Relaxed structures: Pm-3m LaZn(100) on Pm-3m SrMg(100)

5 cells of LaZn(100) on 4 of SrMg(100), with [02-1] along [010]; the film is strained by +0.0% and +0.0% in the plane and +0.0% along its normal. The learned potential PET-MAD placed the film on the substrate, for up to three pairs of terminations. DFT then relaxed up to 6 Å on each side of the interface, with the rest of the substrate held and the rest of the film rigid, and the same atoms of each slab alone.

The interface (20 La, 12 Mg, 12 Sr and 20 Zn atoms), relaxed in r2SCAN+rVV10:
64
Lattice="8.3582 0 0 0 8.3582 0 0 0 38.4" pbc="T T F"
Sr 4.177 0.006 7.104
Sr 8.356 0.006 7.104
Sr 4.177 4.185 7.104
Sr 8.356 4.185 7.104
Mg 2.089 2.093 9.172
Mg 6.268 2.093 9.172
Mg 2.089 6.272 9.172
Mg 6.268 6.272 9.172
Sr 4.176 0 11.233
Sr 8.355 0 11.233
Sr 4.176 4.179 11.233
Sr 8.355 4.179 11.233
Mg 1.896 1.894 13.418
Mg 6.467 1.887 13.437
Mg 1.873 6.43 13.359
Mg 6.462 6.468 13.382
Sr 4.181 4.203 14.961
Sr 4.164 8.329 15.333
Sr 8.328 4.162 15.357
Sr 0.02 8.319 15.892
Mg 6.122 2.431 17.234
Mg 2.482 2.194 17.256
Mg 5.824 6.187 17.343
Mg 2.132 5.727 17.398
Zn 3.045 7.919 18.428
Zn 4.162 4.051 18.459
Zn 0.258 2.557 18.603
Zn 7.873 5.081 18.562
Zn 5.543 0.318 18.742
La 0.076 8.005 19.823
La 4.79 6.356 20.514
La 3.307 1.627 20.556
La 6.427 3.17 20.559
La 1.71 4.584 20.555
Zn 6.075 0.426 22.02
Zn 0.554 1.968 22.101
Zn 7.526 5.837 22.108
Zn 2.21 7.361 22.193
Zn 4.096 3.958 22.519
La 3.241 1.416 24.097
La 6.584 3.087 24.097
La 1.569 4.759 24.097
La 4.912 6.431 24.097
La 8.256 8.102 24.097
Zn 5.748 0.58 25.965
Zn 0.733 2.252 25.965
Zn 4.077 3.923 25.965
Zn 7.42 5.595 25.965
Zn 2.405 7.267 25.965
La 3.24 1.414 27.764
La 6.583 3.086 27.764
La 1.568 4.757 27.764
La 4.911 6.429 27.764
La 8.255 8.101 27.764
Zn 5.75 0.575 29.697
Zn 0.735 2.247 29.697
Zn 4.078 3.918 29.697
Zn 7.421 5.59 29.697
Zn 2.407 7.261 29.697
La 3.239 1.406 31.353
La 6.582 3.078 31.353
La 1.567 4.75 31.353
La 4.91 6.421 31.353
La 8.254 8.093 31.353

The strained slab of Pm-3m LaZn(100) alone (20 La and 20 Zn atoms), relaxed in r2SCAN+rVV10:
40
Lattice="8.3582 0 0 0 8.3582 0 0 0 25.92" pbc="T T F"
Zn 2.359 7.277 6.39
Zn 5.822 1.145 6.625
Zn 0.131 2.401 6.625
Zn 4.568 3.815 6.627
Zn 7.235 5.065 6.626
La 3.049 1.443 8.195
La 1.649 4.767 8.2
La 4.87 6.584 8.202
La 8.194 7.982 8.192
La 6.529 3.104 8.699
Zn 2.348 7.285 10.136
Zn 5.674 0.488 10.229
Zn 0.789 2.247 10.228
Zn 3.911 3.962 10.229
Zn 7.388 5.725 10.228
La 3.185 1.434 12.098
La 6.529 3.105 12.098
La 1.514 4.777 12.098
La 4.857 6.449 12.098
La 8.2 8.12 12.098
Zn 5.693 0.598 13.966
Zn 0.678 2.27 13.966
Zn 4.021 3.941 13.966
Zn 7.364 5.613 13.966
Zn 2.349 7.285 13.966
La 3.184 1.432 15.765
La 6.528 3.104 15.765
La 1.513 4.775 15.765
La 4.856 6.447 15.765
La 8.199 8.119 15.765
Zn 5.694 0.593 17.698
Zn 0.679 2.265 17.698
Zn 4.023 3.936 17.698
Zn 7.366 5.608 17.698
Zn 2.351 7.279 17.698
La 3.183 1.424 19.354
La 6.527 3.096 19.354
La 1.512 4.768 19.354
La 4.855 6.439 19.354
La 8.198 8.111 19.354

The interface (20 La, 12 Mg, 12 Sr and 20 Zn atoms), relaxed in r2SCAN+rVV10:
64
Lattice="8.3582 0 0 0 8.3582 0 0 0 40.32" pbc="T T F"
Sr 4.177 0.006 7.454
Sr 8.356 0.006 7.454
Sr 4.177 4.185 7.454
Sr 8.356 4.185 7.454
Mg 2.089 2.093 9.522
Mg 6.268 2.093 9.522
Mg 2.089 6.272 9.522
Mg 6.268 6.272 9.522
Sr 4.176 0 11.582
Sr 8.355 0 11.582
Sr 4.176 4.179 11.582
Sr 8.355 4.179 11.582
Mg 5.989 2.339 13.771
Mg 2.325 2.362 13.76
Mg 2.346 6.027 13.753
Mg 6.013 6.005 13.763
Sr 8.346 0.008 15.302
Sr 8.344 4.194 15.704
Sr 4.162 8.357 15.705
Sr 4.155 4.189 16.629
Mg 6.358 1.169 17.903
Mg 1.111 1.993 17.922
Mg 7.176 6.396 17.91
Mg 1.951 7.233 17.925
La 3.468 1.592 20.172
La 6.739 3.509 20.186
La 1.543 4.875 20.177
La 4.829 6.785 20.186
La 8.315 0.015 20.422
Zn 4.134 4.186 21.99
Zn 5.808 0.897 22.065
Zn 0.857 2.52 22.052
Zn 7.435 5.865 22.061
Zn 2.468 7.486 22.052
La 8.319 0.014 23.885
La 3.29 1.689 23.877
La 6.643 3.344 23.874
La 1.637 5.041 23.875
La 4.985 6.691 23.875
Zn 5.81 0.848 25.725
Zn 0.795 2.519 25.725
Zn 4.138 4.191 25.725
Zn 7.482 5.862 25.725
Zn 2.467 7.534 25.725
La 8.318 0.012 27.593
La 3.303 1.683 27.593
La 6.646 3.355 27.593
La 1.631 5.027 27.593
La 4.974 6.698 27.593
Zn 5.818 0.849 29.457
Zn 0.803 2.521 29.457
Zn 4.147 4.192 29.457
Zn 7.49 5.864 29.457
Zn 2.475 7.536 29.457
La 8.321 0.004 31.318
La 3.306 1.676 31.318
La 6.649 3.348 31.318
La 1.634 5.019 31.318
La 4.978 6.691 31.318
Zn 5.817 0.842 32.98
Zn 0.802 2.513 32.98
Zn 4.146 4.185 32.98
Zn 7.489 5.857 32.98
Zn 2.474 7.528 32.98

The strained slab of Pm-3m LaZn(100) alone (20 La and 20 Zn atoms), relaxed in r2SCAN+rVV10:
40
Lattice="8.3582 0 0 0 8.3582 0 0 0 25.92" pbc="T T F"
La 8.312 0.011 6.689
La 3.3 1.679 6.689
La 6.641 3.351 6.684
La 1.623 5.027 6.685
La 4.97 6.694 6.677
Zn 5.803 0.84 8.31
Zn 0.793 2.522 8.309
Zn 4.131 4.192 8.308
Zn 7.473 5.86 8.307
Zn 2.467 7.53 8.311
La 8.315 0.013 10.172
La 3.297 1.683 10.176
La 6.641 3.353 10.17
La 1.625 5.027 10.177
La 4.971 6.695 10.173
Zn 5.805 0.847 12.018
Zn 0.79 2.518 12.018
Zn 4.133 4.19 12.018
Zn 7.477 5.861 12.018
Zn 2.462 7.533 12.018
La 8.312 0.011 13.886
La 3.298 1.682 13.886
La 6.641 3.354 13.886
La 1.626 5.026 13.886
La 4.969 6.697 13.886
Zn 5.813 0.848 15.75
Zn 0.798 2.52 15.75
Zn 4.142 4.191 15.75
Zn 7.485 5.863 15.75
Zn 2.47 7.535 15.75
La 8.316 0.003 17.611
La 3.301 1.675 17.611
La 6.644 3.346 17.611
La 1.629 5.018 17.611
La 4.973 6.69 17.611
Zn 5.812 0.841 19.273
Zn 0.797 2.512 19.273
Zn 4.141 4.184 19.273
Zn 7.484 5.855 19.273
Zn 2.469 7.527 19.273

The interface (20 La, 12 Mg, 12 Sr and 20 Zn atoms), relaxed in r2SCAN+rVV10:
64
Lattice="8.3582 0 0 0 8.3582 0 0 0 38.4" pbc="T T F"
Mg 2.089 2.089 6.575
Mg 6.268 2.089 6.575
Mg 2.089 6.268 6.575
Mg 6.268 6.268 6.575
Sr 0 0 8.619
Sr 4.179 0 8.619
Sr 0 4.179 8.619
Sr 4.179 4.179 8.619
Mg 2.093 2.092 10.709
Mg 6.272 2.092 10.709
Mg 2.093 6.271 10.709
Mg 6.272 6.271 10.709
Sr 8.352 0.01 12.702
Sr 0.013 4.191 12.705
Sr 4.192 4.171 12.706
Sr 4.175 8.352 12.703
Mg 6.275 2.09 14.517
Mg 2.096 6.276 14.516
Mg 2.087 2.085 14.75
Mg 6.274 6.273 14.757
Sr 4.49 0.431 16.984
Sr 8.054 3.75 16.983
Sr 3.756 4.481 16.974
Sr 0.435 8.045 16.991
Zn 2.085 2.085 18.787
Zn 6.917 0.876 19.18
Zn 5.612 3.274 19.169
Zn 0.866 5.612 19.191
Zn 3.263 6.917 19.157
La 6.255 6.261 20.386
La 4.425 1.13 20.925
La 8.083 3.026 20.938
La 3.035 4.438 20.919
La 1.138 8.095 20.941
Zn 6.993 0.384 22.634
Zn 5.514 3.778 22.64
Zn 0.389 5.522 22.632
Zn 3.781 7.001 22.642
Zn 2.087 2.093 22.82
La 4.588 1.248 24.549
La 7.931 2.92 24.549
La 2.916 4.592 24.549
La 6.26 6.263 24.549
La 1.245 7.935 24.549
Zn 7.095 0.413 26.417
Zn 2.08 2.084 26.417
Zn 5.424 3.756 26.417
Zn 0.409 5.428 26.417
Zn 3.752 7.099 26.417
La 4.587 1.247 28.215
La 7.93 2.918 28.215
La 2.915 4.59 28.215
La 6.258 6.262 28.215
La 1.244 7.933 28.215
Zn 7.097 0.407 30.149
Zn 2.082 2.079 30.149
Zn 5.425 3.751 30.149
Zn 0.41 5.422 30.149
Zn 3.754 7.094 30.149
La 4.586 1.239 31.804
La 7.929 2.91 31.804
La 2.914 4.582 31.804
La 6.257 6.254 31.804
La 1.242 7.925 31.804
